Relaxed structures: P63/mcm Zr5Si3(10-10) on P-6m2 WC(10-11)

2 cells of Zr5Si3(10-10) on 8 of WC(10-11), with [0001] along [1-10-1]; the film is strained by +4.1% and −4.6% in the plane and +0.7% along its normal. The learned potential PET-MAD placed the film on the substrate, for up to three pairs of terminations. DFT then relaxed up to 6 Å on each side of the interface, with the rest of the substrate held and the rest of the film rigid, and the same atoms of each slab alone.

The interface (56 C, 24 Si, 56 W and 40 Zr atoms), relaxed in r2SCAN+rVV10:
176
Lattice="4.3574 3.7887 0 -10.1672 11.366 0 0 0 40.32" pbc="T T F"
C -0.003 2.945 7.414
C 2.902 2.945 7.414
C -4.36 6.734 7.414
C -1.455 6.734 7.414
C 1.45 6.734 7.414
C -8.717 10.522 7.414
C -5.812 10.522 7.414
C -2.908 10.522 7.414
W 1.455 1.397 7.7
W -2.903 5.185 7.7
W 0.002 5.185 7.7
W 2.907 5.185 7.7
W -7.26 8.974 7.7
W -4.355 8.974 7.7
W -1.45 8.974 7.7
W -5.808 12.763 7.7
C 0 0.858 9.256
C -1.453 4.646 9.256
C 1.452 4.646 9.256
C -5.81 8.435 9.256
C -2.905 8.435 9.256
C 0 8.435 9.256
C -7.263 12.224 9.256
C -4.358 12.224 9.256
W -0.001 3.023 9.549
W 2.904 3.023 9.549
W -4.358 6.812 9.549
W -1.453 6.812 9.549
W 1.452 6.812 9.549
W -8.716 10.601 9.549
W -5.811 10.601 9.549
W -2.906 10.601 9.549
C -1.454 2.513 11.152
C 1.451 2.513 11.152
C -2.906 6.301 11.152
C -0.001 6.301 11.152
C -7.264 10.09 11.152
C -4.359 10.09 11.152
C -1.454 10.09 11.152
C -5.811 13.879 11.152
W 0 0.901 11.456
W -1.452 4.69 11.456
W 1.452 4.69 11.456
W -5.81 8.479 11.456
W -2.905 8.479 11.456
W 0 8.479 11.456
W -7.262 12.268 11.456
W -4.357 12.268 11.456
C -2.905 4.182 13.035
C 0 4.182 13.035
C 2.905 4.182 13.035
C -4.357 7.971 13.035
C -1.452 7.971 13.035
C -8.715 11.759 13.035
C -5.81 11.759 13.035
C -2.905 11.759 13.035
W -1.452 2.566 13.348
W 1.453 2.566 13.348
W -2.905 6.355 13.348
W 0 6.355 13.348
W -7.262 10.143 13.348
W -4.357 10.143 13.348
W -1.453 10.143 13.348
W -5.81 13.932 13.348
C -4.352 5.85 14.895
C -1.434 5.853 14.909
C 1.471 5.856 14.929
C -5.828 9.631 14.913
C -2.912 9.633 14.898
C -7.265 13.428 14.942
C -4.375 13.422 14.926
C 0.006 2.068 14.952
W -2.88 4.245 15.217
W 0.021 4.244 15.241
W -4.367 8.02 15.201
W -1.446 8.026 15.192
W -8.726 11.812 15.249
W -5.831 11.799 15.234
W -2.925 11.804 15.215
W 2.921 4.24 15.251
C -2.909 7.528 16.721
C 0.028 7.537 16.732
C -1.409 3.774 16.837
C 1.472 3.759 16.814
C -5.834 7.496 16.771
C -7.297 11.274 16.827
C -4.391 11.277 16.771
C -5.807 15.112 16.835
W -4.358 5.916 17.071
W -1.421 5.94 17.093
W 1.508 5.958 17.134
W -5.852 9.622 17.103
W -2.925 9.671 17.078
W -4.394 13.445 17.137
W 0.022 2.16 17.208
W -7.266 13.457 17.171
C -1.461 9.178 18.573
C -2.933 5.462 18.694
C 0.096 5.488 18.672
C -7.327 9.058 18.699
C -4.388 9.113 18.67
C -5.857 12.942 18.726
C 1.52 1.603 18.934
C -1.386 1.766 18.901
W 1.64 3.843 18.913
W -2.852 7.571 18.861
W -0.029 7.626 18.864
W -4.526 11.258 18.906
W -1.394 3.999 19.034
W -5.849 7.473 18.964
W -7.277 11.198 19.009
W -10.142 11.364 19
Zr 1.28 6.04 20.721
Zr 0.261 2.514 20.777
Zr -4.253 8.87 20.947
Zr -3.543 5.665 21.036
Zr -7.644 8.642 20.98
Zr -6.535 13.263 20.976
Zr -1.427 7.593 21.443
Si -5.874 10.798 21.595
Zr -8.704 11.37 21.575
Si -1.132 4.649 21.746
Si -1.719 10.424 21.7
Si 2.949 4.289 21.787
Si 0.742 7.446 23.222
Si 1.662 2.135 23.264
Si -3.602 7.616 23.296
Si -4.55 13.025 23.321
Zr -1.094 2.675 23.686
Zr 0.967 4.705 23.69
Zr -6.161 8.619 23.689
Zr -3.882 10.395 23.696
Zr 4.039 3.538 24.229
Zr -1.903 5.821 24.215
Zr -1.01 9.218 24.19
Zr -6.933 11.556 24.191
Zr 1.304 2.273 25.996
Si -0.527 4.355 25.996
Si 2.71 5.041 25.995
Zr 0.88 7.119 25.997
Zr -3.779 7.956 25.996
Si -5.611 10.038 25.996
Si -2.373 10.724 25.995
Zr -4.203 12.802 25.997
Zr -1.881 5.865 27.767
Zr -1.021 9.211 27.77
Zr -6.964 11.548 27.767
Zr -6.104 14.894 27.77
Zr -1.087 2.803 28.301
Zr 1.092 4.697 28.307
Zr -6.17 8.486 28.301
Zr -3.991 10.38 28.307
Si 1.54 2.014 28.713
Si 0.641 7.378 28.714
Si -3.543 7.697 28.713
Si -4.442 13.061 28.714
Si 3.179 4.545 30.236
Si -0.995 4.85 30.235
Si -1.905 10.228 30.236
Si -6.079 10.533 30.235
Zr -3.629 5.644 30.613
Zr -1.452 7.539 30.594
Zr -8.713 11.327 30.613
Zr -6.535 13.222 30.594
Zr 0.648 3.026 31.214
Zr 1.532 6.367 31.214
Zr -4.435 8.709 31.214
Zr -3.552 12.05 31.214
Zr 3.487 4.178 32.848
Zr -1.304 5.218 32.848
Zr -1.597 9.861 32.848
Zr -6.388 10.901 32.848
Si -3.079 7.222 32.905
Si 0.177 7.859 32.907
Si -8.162 12.905 32.905
Si -4.907 13.542 32.907

The strained slab of P63/mcm Zr5Si3(10-10) alone (24 Si and 40 Zr atoms), relaxed in r2SCAN+rVV10:
64
Lattice="4.3574 3.7887 0 -10.1672 11.366 0 0 0 25.6" pbc="T T F"
Zr 0.767 2.914 6.797
Zr 1.495 6.391 6.797
Zr -4.317 8.597 6.797
Zr -3.589 12.074 6.797
Zr -3.59 5.6 7.321
Zr -1.411 7.495 7.339
Zr -8.673 11.283 7.321
Zr -6.494 13.178 7.339
Si 3.191 4.522 7.482
Si -0.928 4.784 7.479
Si -1.893 10.205 7.482
Si -6.012 10.467 7.479
Si 1.591 1.952 9.202
Si 0.673 7.354 9.203
Si -3.492 7.635 9.202
Si -4.411 13.037 9.203
Zr -1.046 2.758 9.538
Zr 1.132 4.652 9.532
Zr -6.13 8.441 9.538
Zr -3.952 10.335 9.532
Zr -1.813 5.803 10.089
Zr -1.008 9.185 10.093
Zr -6.896 11.486 10.089
Zr -6.091 14.868 10.093
Zr 1.343 2.231 11.879
Si -0.488 4.312 11.879
Si 2.749 4.998 11.878
Zr 0.919 7.076 11.88
Zr -3.74 7.914 11.879
Si -5.572 9.995 11.879
Si -2.334 10.681 11.878
Zr -4.165 12.759 11.88
Zr -1.842 5.822 13.65
Zr -0.982 9.168 13.652
Zr -6.925 11.505 13.65
Zr -6.065 14.851 13.652
Zr -1.048 2.761 14.184
Zr 1.131 4.655 14.19
Zr -6.131 8.444 14.184
Zr -3.952 10.338 14.19
Si 1.579 1.971 14.596
Si 0.68 7.335 14.597
Si -3.504 7.654 14.596
Si -4.403 13.018 14.597
Si 3.218 4.502 16.119
Si -0.957 4.807 16.118
Si -1.866 10.185 16.119
Si -6.04 10.49 16.118
Zr -3.59 5.601 16.496
Zr -1.413 7.497 16.477
Zr -8.674 11.284 16.496
Zr -6.496 13.18 16.477
Zr 0.687 2.983 17.097
Zr 1.571 6.324 17.096
Zr -4.396 8.666 17.097
Zr -3.513 12.007 17.096
Zr 3.526 4.135 18.731
Zr -1.265 5.175 18.731
Zr -1.558 9.818 18.731
Zr -6.349 10.858 18.731
Si -3.04 7.18 18.788
Si 0.216 7.816 18.79
Si -8.124 12.863 18.788
Si -4.868 13.499 18.79

The interface (56 C, 24 Si, 56 W and 40 Zr atoms), relaxed in r2SCAN+rVV10:
176
Lattice="4.3574 3.7887 0 -10.1672 11.366 0 0 0 40.32" pbc="T T F"
C -0.003 2.945 7.286
C 2.902 2.945 7.286
C -4.36 6.734 7.286
C -1.455 6.734 7.286
C 1.45 6.734 7.286
C -8.717 10.522 7.286
C -5.812 10.522 7.286
C -2.908 10.522 7.286
W 1.455 1.397 7.572
W -2.903 5.185 7.572
W 0.002 5.185 7.572
W 2.907 5.185 7.572
W -7.26 8.974 7.572
W -4.355 8.974 7.572
W -1.45 8.974 7.572
W -5.808 12.763 7.572
C 0 0.858 9.129
C -1.453 4.646 9.129
C 1.452 4.646 9.129
C -5.81 8.435 9.129
C -2.905 8.435 9.129
C 0 8.435 9.129
C -7.263 12.224 9.129
C -4.358 12.224 9.129
W -0.001 3.023 9.421
W 2.904 3.023 9.421
W -4.358 6.812 9.421
W -1.453 6.812 9.421
W 1.452 6.812 9.421
W -8.716 10.601 9.421
W -5.811 10.601 9.421
W -2.906 10.601 9.421
C -1.454 2.513 11.024
C 1.451 2.513 11.024
C -2.906 6.301 11.024
C -0.001 6.301 11.024
C -7.264 10.09 11.024
C -4.359 10.09 11.024
C -1.454 10.09 11.024
C -5.811 13.879 11.024
W 0 0.901 11.328
W -1.452 4.69 11.328
W 1.452 4.69 11.328
W -5.81 8.479 11.328
W -2.905 8.479 11.328
W 0 8.479 11.328
W -7.262 12.268 11.328
W -4.357 12.268 11.328
C -2.905 4.182 12.907
C 0 4.182 12.907
C 2.905 4.182 12.907
C -4.357 7.971 12.907
C -1.452 7.971 12.907
C -8.715 11.759 12.907
C -5.81 11.759 12.907
C -2.905 11.759 12.907
W -1.452 2.566 13.22
W 1.453 2.566 13.22
W -2.905 6.355 13.22
W 0 6.355 13.22
W -7.262 10.143 13.22
W -4.357 10.143 13.22
W -1.453 10.143 13.22
W -5.81 13.932 13.22
C -0.001 2.068 14.787
C -4.356 5.848 14.797
C -1.457 5.849 14.808
C 1.448 5.853 14.793
C -5.808 9.642 14.79
C -2.902 9.642 14.793
C -7.261 13.428 14.787
C -4.355 13.432 14.793
W -2.912 4.235 15.112
W -0.008 4.238 15.097
W 2.904 4.236 15.085
W -4.352 8.024 15.091
W -1.455 8.02 15.108
W -8.712 11.814 15.094
W -5.807 11.817 15.094
W -2.901 11.818 15.09
C 1.458 3.734 16.614
C -5.804 7.541 16.63
C -5.81 15.104 16.644
C -1.463 3.732 16.701
C -2.913 7.518 16.665
C -0.01 7.519 16.708
C -7.262 11.314 16.667
C -4.353 11.316 16.65
W -0.002 2.119 16.981
W -4.373 5.9 17.003
W -1.466 5.89 17.024
W 1.456 5.909 17.002
W -5.804 9.708 16.997
W -2.9 9.693 16.995
W -7.256 13.478 16.982
W -4.358 13.489 16.993
C 0.007 5.37 18.532
C -1.43 1.611 18.604
C 1.438 1.657 18.555
C -2.955 5.391 18.562
C -7.25 9.212 18.625
C -4.322 9.167 18.61
C -1.472 9.225 18.607
C -5.83 12.986 18.619
W 1.458 3.775 18.742
W -5.818 7.624 18.765
W -2.865 7.567 18.838
W -10.143 11.368 18.795
W -7.258 11.365 18.835
W -4.317 11.394 18.788
W -1.443 3.743 18.91
W -0.034 7.557 18.915
Si 0.261 5.224 20.535
Si -3.59 5.656 20.486
Zr -2.071 9.754 20.891
Si -8.755 11.259 20.907
Zr 0.746 2.453 21.037
Si -5.096 10.692 20.959
Zr 2.904 4.54 21.096
Zr -6.329 12.992 21.084
Zr -4.41 8.118 21.196
Zr -7.403 8.995 21.16
Zr -1.456 6.863 21.708
Zr -2.283 3.643 21.762
Si 2.43 2.759 23.337
Si -6.145 7.685 23.344
Si -0.816 2.147 23.435
Zr 0.56 4.89 23.388
Zr -4.157 5.671 23.373
Si -2.702 8.518 23.412
Zr -4.657 10.535 23.47
Zr -9.216 11.333 23.453
Zr -2.231 3.593 25.205
Zr -1.401 6.941 25.189
Zr -7.335 9.255 25.196
Zr -6.483 12.624 25.19
Zr 0.73 2.428 25.708
Zr 2.908 4.323 25.706
Zr -4.354 8.111 25.708
Zr -2.175 10.006 25.706
Si 0.27 5.115 26.122
Si -3.895 5.425 26.121
Si -4.814 10.798 26.122
Si -8.979 11.108 26.121
Si -1.355 2.584 27.636
Si -2.27 7.959 27.637
Si -6.439 8.267 27.636
Si -7.354 13.642 27.637
Zr -1.814 5.271 28.049
Zr -6.898 10.954 28.049
Zr 0.366 7.165 28.052
Zr -4.718 12.848 28.052
Zr 0.299 0.758 28.579
Zr 1.157 4.098 28.582
Zr -4.784 6.441 28.579
Zr -3.927 9.781 28.582
Zr -1.59 2.82 30.317
Zr -2.039 7.719 30.318
Zr -6.673 8.503 30.317
Zr -7.122 13.402 30.318
Si -3.453 4.946 30.374
Si -0.176 5.594 30.376
Si -8.536 10.63 30.374
Si -5.26 11.277 30.376
Zr 0.296 0.755 32.193
Zr 1.157 4.101 32.195
Zr -4.788 6.438 32.193
Zr -3.927 9.784 32.195
Zr -1.818 5.271 32.621
Zr 0.363 7.172 32.625
Zr -6.901 10.954 32.621
Zr -4.721 12.855 32.625
Si -1.397 2.599 33.05
Si -2.232 7.944 33.053
Si -6.48 8.282 33.05
Si -7.316 13.627 33.053

The strained slab of P63/mcm Zr5Si3(10-10) alone (24 Si and 40 Zr atoms), relaxed in r2SCAN+rVV10:
64
Lattice="4.3574 3.7887 0 -10.1672 11.366 0 0 0 25.6" pbc="T T F"
Si 0.302 5.101 6.625
Si -3.941 5.447 6.625
Si -4.783 10.784 6.624
Si -9.022 11.131 6.625
Zr 0.728 2.435 7.069
Zr 2.904 4.331 7.057
Zr -4.355 8.117 7.068
Zr -2.181 10.014 7.058
Zr -2.235 3.593 7.449
Zr -1.394 6.963 7.45
Zr -7.318 9.276 7.448
Zr -6.479 12.646 7.448
Si -0.921 2.121 9.309
Si 2.374 2.751 9.309
Zr 0.51 4.874 9.345
Zr -4.139 5.682 9.344
Si -6.005 7.804 9.309
Si -2.711 8.433 9.309
Zr -4.575 10.557 9.344
Zr -9.223 11.364 9.344
Zr -2.239 3.601 11.115
Zr -1.391 6.955 11.116
Zr -7.323 9.284 11.115
Zr -6.474 12.638 11.115
Zr 0.727 2.436 11.629
Zr 2.906 4.33 11.627
Zr -4.356 8.119 11.629
Zr -2.178 10.014 11.627
Si 0.268 5.122 12.043
Si -3.898 5.433 12.042
Si -4.816 10.806 12.043
Si -8.982 11.116 12.042
Si -1.358 2.591 13.557
Si -2.272 7.966 13.557
Si -6.441 8.274 13.557
Si -7.356 13.649 13.557
Zr -1.817 5.279 13.97
Zr 0.364 7.172 13.973
Zr -6.9 10.962 13.97
Zr -4.72 12.855 13.973
Zr 0.297 0.765 14.5
Zr 1.154 4.105 14.503
Zr -4.787 6.449 14.5
Zr -3.93 9.788 14.503
Zr -1.592 2.827 16.238
Zr -2.041 7.726 16.238
Zr -6.676 8.51 16.238
Zr -7.125 13.409 16.238
Si -3.455 4.954 16.295
Si -0.179 5.602 16.297
Si -8.539 10.637 16.295
Si -5.262 11.285 16.297
Zr 0.293 0.763 18.114
Zr 1.154 4.108 18.115
Zr -4.79 6.446 18.114
Zr -3.929 9.791 18.115
Zr -1.82 5.279 18.541
Zr 0.36 7.179 18.546
Zr -6.904 10.962 18.541
Zr -4.723 12.862 18.546
Si -1.399 2.606 18.971
Si -2.234 7.951 18.974
Si -6.483 8.289 18.971
Si -7.318 13.634 18.974

The interface (56 C, 24 Si, 56 W and 40 Zr atoms), relaxed in r2SCAN+rVV10:
176
Lattice="4.3574 3.7887 0 -10.1672 11.366 0 0 0 40.32" pbc="T T F"
C -0.003 2.945 7.404
C 2.902 2.945 7.404
C -4.36 6.734 7.404
C -1.455 6.734 7.404
C 1.45 6.734 7.404
C -8.717 10.522 7.404
C -5.812 10.522 7.404
C -2.908 10.522 7.404
W 1.455 1.397 7.69
W -2.903 5.185 7.69
W 0.002 5.185 7.69
W 2.907 5.185 7.69
W -7.26 8.974 7.69
W -4.355 8.974 7.69
W -1.45 8.974 7.69
W -5.808 12.763 7.69
C 0 0.858 9.247
C -1.453 4.646 9.247
C 1.452 4.646 9.247
C -5.81 8.435 9.247
C -2.905 8.435 9.247
C 0 8.435 9.247
C -7.263 12.224 9.247
C -4.358 12.224 9.247
W -0.001 3.023 9.539
W 2.904 3.023 9.539
W -4.358 6.812 9.539
W -1.453 6.812 9.539
W 1.452 6.812 9.539
W -8.716 10.601 9.539
W -5.811 10.601 9.539
W -2.906 10.601 9.539
C -1.454 2.513 11.142
C 1.451 2.513 11.142
C -2.906 6.301 11.142
C -0.001 6.301 11.142
C -7.264 10.09 11.142
C -4.359 10.09 11.142
C -1.454 10.09 11.142
C -5.811 13.879 11.142
W 0 0.901 11.446
W -1.452 4.69 11.446
W 1.452 4.69 11.446
W -5.81 8.479 11.446
W -2.905 8.479 11.446
W 0 8.479 11.446
W -7.262 12.268 11.446
W -4.357 12.268 11.446
C -2.905 4.182 13.025
C 0 4.182 13.025
C 2.905 4.182 13.025
C -4.357 7.971 13.025
C -1.452 7.971 13.025
C -8.715 11.759 13.025
C -5.81 11.759 13.025
C -2.905 11.759 13.025
W -1.452 2.566 13.338
W 1.453 2.566 13.338
W -2.905 6.355 13.338
W 0 6.355 13.338
W -7.262 10.143 13.338
W -4.357 10.143 13.338
W -1.453 10.143 13.338
W -5.81 13.932 13.338
C 0.008 2.06 14.915
C -4.366 5.848 14.89
C -1.453 5.845 14.893
C 1.458 5.845 14.902
C -5.816 9.641 14.925
C -2.911 9.638 14.904
C -7.252 13.429 14.927
C -4.356 13.433 14.931
W -2.904 4.234 15.193
W 0.004 4.237 15.204
W 2.918 4.238 15.216
W -4.37 8.024 15.204
W -1.46 8.017 15.198
W -8.706 11.82 15.234
W -5.807 11.814 15.236
W -2.915 11.816 15.225
C 0.002 7.514 16.744
C -1.455 3.734 16.768
C 1.462 3.744 16.76
C -5.823 7.512 16.776
C -2.92 7.502 16.753
C -7.245 11.322 16.835
C -4.366 11.313 16.815
C -5.797 15.116 16.825
W 0.005 2.13 17.116
W -4.363 5.882 17.062
W -1.465 5.886 17.076
W 1.449 5.93 17.089
W -2.913 9.664 17.091
W -7.236 13.507 17.139
W -5.82 9.679 17.16
W -4.35 13.495 17.158
C -1.465 9.152 18.554
C -1.482 1.674 18.67
C 1.446 1.655 18.701
C -2.922 5.376 18.654
C -0.028 5.442 18.662
C -4.333 9.102 18.705
C -7.285 9.218 18.744
C -5.748 13.031 18.76
W -1.446 3.803 18.942
W 1.432 3.847 18.863
W -5.767 7.471 18.928
W -2.858 7.505 18.899
W -0.094 7.596 18.884
W -0.022 0.05 19.02
W -4.305 11.3 18.974
W -7.242 11.431 18.991
Si -0.232 5.439 20.625
Si -1.528 1.751 20.655
Zr -4.414 13.489 20.85
Zr 1.466 2.273 20.947
Zr -3.13 4.934 20.938
Zr -4.003 8.809 21.021
Si -5.797 10.859 21.046
Si -2.566 11.459 21.099
Zr -1.643 6.861 22.555
Zr -0.334 0.461 22.677
Zr -5.407 6.24 22.745
Zr -7.002 12.292 22.844
Zr -1.007 3.597 22.928
Zr 1.169 5.512 23.072
Zr -6.198 9.248 23.265
Zr -4.058 11.167 23.318
Si -3.628 4.416 23.633
Si 1.539 2.847 23.673
Si -3.52 8.451 23.677
Si -8.821 10.071 23.674
Si -1.167 1.584 25.109
Si -0.99 5.609 25.065
Si -6.267 7.201 25.198
Si -6.108 11.299 25.23
Zr -3.606 6.429 25.589
Zr -1.412 8.309 25.559
Zr -8.731 12.128 25.603
Zr -6.539 14.013 25.592
Zr -2.826 3.376 26.11
Zr 0.668 3.817 26.107
Zr -7.91 9.059 26.11
Zr -4.415 9.5 26.107
Zr -0.927 1.283 27.882
Si 2.023 2.308 27.881
Si -4.181 4.888 27.881
Zr -1.229 5.909 27.881
Zr -6.011 6.966 27.882
Si -3.061 7.991 27.881
Si -9.264 10.571 27.881
Zr -6.313 11.592 27.881
Zr -2.832 3.374 29.615
Zr 0.671 3.816 29.615
Zr -7.916 9.057 29.615
Zr -4.413 9.499 29.615
Zr -3.614 6.434 30.198
Zr -1.439 8.331 30.205
Zr -8.697 12.117 30.198
Zr -6.522 14.014 30.205
Si -1.18 1.565 30.583
Si -0.965 5.63 30.584
Si -6.263 7.248 30.583
Si -6.049 11.313 30.584
Si 1.56 2.802 32.167
Si -3.716 4.388 32.17
Si -3.524 8.485 32.167
Si -8.8 10.071 32.17
Zr -1.079 3.598 32.502
Zr 1.103 5.487 32.506
Zr -6.163 9.281 32.502
Zr -3.981 11.171 32.506
Zr -1.838 6.624 32.946
Zr -6.921 12.307 32.946
Zr -0.314 0.571 32.952
Zr -5.398 6.254 32.952

The strained slab of P63/mcm Zr5Si3(10-10) alone (24 Si and 40 Zr atoms), relaxed in r2SCAN+rVV10:
64
Lattice="4.3574 3.7887 0 -10.1672 11.366 0 0 0 25.6" pbc="T T F"
Si -1.708 2.055 6.782
Si -0.538 5.16 6.781
Si -6.792 7.737 6.783
Si -5.62 10.842 6.782
Zr 1.233 3.137 6.857
Zr -3.48 4.077 6.859
Zr -3.849 8.818 6.858
Zr -8.562 9.761 6.858
Zr -0.33 0.55 8.492
Zr -5.413 6.233 8.493
Zr -1.914 6.664 8.494
Zr -6.998 12.347 8.494
Zr -1.121 3.606 9.075
Zr 1.055 5.503 9.102
Zr -6.205 9.289 9.075
Zr -4.028 11.185 9.103
Si 1.521 2.805 9.477
Si -3.762 4.413 9.479
Si -3.564 8.486 9.478
Si -8.845 10.096 9.478
Si -1.21 1.558 11.007
Si -1.035 5.654 11.007
Si -6.294 7.241 11.008
Si -6.119 11.338 11.007
Zr -3.664 6.449 11.423
Zr -1.485 8.343 11.417
Zr -8.748 12.133 11.422
Zr -6.568 14.026 11.417
Zr 0.625 3.828 11.948
Zr -4.459 9.511 11.948
Zr -2.869 3.386 11.951
Zr -7.953 9.069 11.951
Zr -0.971 1.293 13.723
Si 1.98 2.318 13.723
Si -4.224 4.899 13.722
Zr -1.273 5.92 13.722
Zr -6.054 6.976 13.723
Si -3.104 8.001 13.723
Si -9.308 10.582 13.722
Zr -6.356 11.603 13.722
Zr -2.875 3.384 15.456
Zr 0.628 3.827 15.456
Zr -7.959 9.067 15.456
Zr -4.456 9.51 15.456
Zr -3.657 6.445 16.039
Zr -1.482 8.342 16.046
Zr -8.741 12.128 16.039
Zr -6.565 14.025 16.046
Si -1.223 1.576 16.424
Si -1.008 5.641 16.425
Si -6.306 7.259 16.424
Si -6.092 11.324 16.425
Si 1.516 2.813 18.008
Si -3.759 4.399 18.011
Si -3.567 8.496 18.008
Si -8.843 10.082 18.011
Zr -1.122 3.608 18.343
Zr 1.06 5.498 18.346
Zr -6.206 9.291 18.343
Zr -4.024 11.181 18.346
Zr -0.358 0.581 18.792
Zr -5.441 6.264 18.792
Zr -1.881 6.635 18.787
Zr -6.965 12.318 18.787
